Relaxed crystal structures

Be3ZnPo4 (I-42m), relaxed in r2SCAN:
{"group": "I-42m", "cell": {"a": 5.987, "c": 11.945}, "sites": [["Zn", "2a", 0, 0, 0], ["Be", "2b", 0, 0, 0.5], ["Be", "4d", 0, 0.5, 0.25], ["Po", "8i", 0.2625, 0.2625, 0.1298]]}

HgBe3Te4 (I-42m), relaxed in r2SCAN:
{"group": "I-42m", "cell": {"a": 5.898, "c": 11.673}, "sites": [["Hg", "2a", 0, 0, 0], ["Be", "2b", 0, 0, 0.5], ["Be", "4d", 0, 0.5, 0.25], ["Te", "8i", 0.2751, 0.2751, 0.135]]}

Mg3ZnTe4 (I-42m), relaxed in r2SCAN:
{"group": "I-42m", "cell": {"a": 6.382, "c": 12.747}, "sites": [["Zn", "2a", 0, 0, 0], ["Mg", "2b", 0, 0, 0.5], ["Mg", "4d", 0, 0.5, 0.25], ["Te", "8i", 0.2408, 0.2408, 0.1213]]}

ZnBe3Te4 (P-4m2), relaxed in r2SCAN:
{"group": "P-4m2", "cell": {"a": 4.073, "c": 11.604}, "sites": [["Zn", "1a", 0, 0, 0], ["Be", "2f", 0.5, 0.5, 0.2593], ["Be", "1d", 0, 0, 0.5], ["Te", "2g", 0, 0.5, 0.1405], ["Te", "2g", 0, 0.5, 0.6202]]}

Mg3ZnO4 (Pm-3m), relaxed in r2SCAN:
{"group": "Pm-3m", "cell": {"a": 4.223}, "sites": [["Zn", "1a", 0, 0, 0], ["Mg", "3c", 0, 0.5, 0.5], ["O", "1b", 0.5, 0.5, 0.5], ["O", "3d", 0.5, 0, 0]]}

Be3ZnPo4 (R3m), relaxed in r2SCAN:
{"group": "R3m", "cell": {"a": 4.231, "c": 41.575}, "sites": [["Zn", "3a", 0, 0, 0], ["Be", "3a", 0, 0, 0.2467], ["Be", "3a", 0, 0, 0.4993], ["Be", "3a", 0, 0, 0.7516], ["Po", "3a", 0, 0, 0.0654], ["Po", "3a", 0, 0, 0.3077], ["Po", "3a", 0, 0, 0.5604], ["Po", "3a", 0, 0, 0.8128]]}
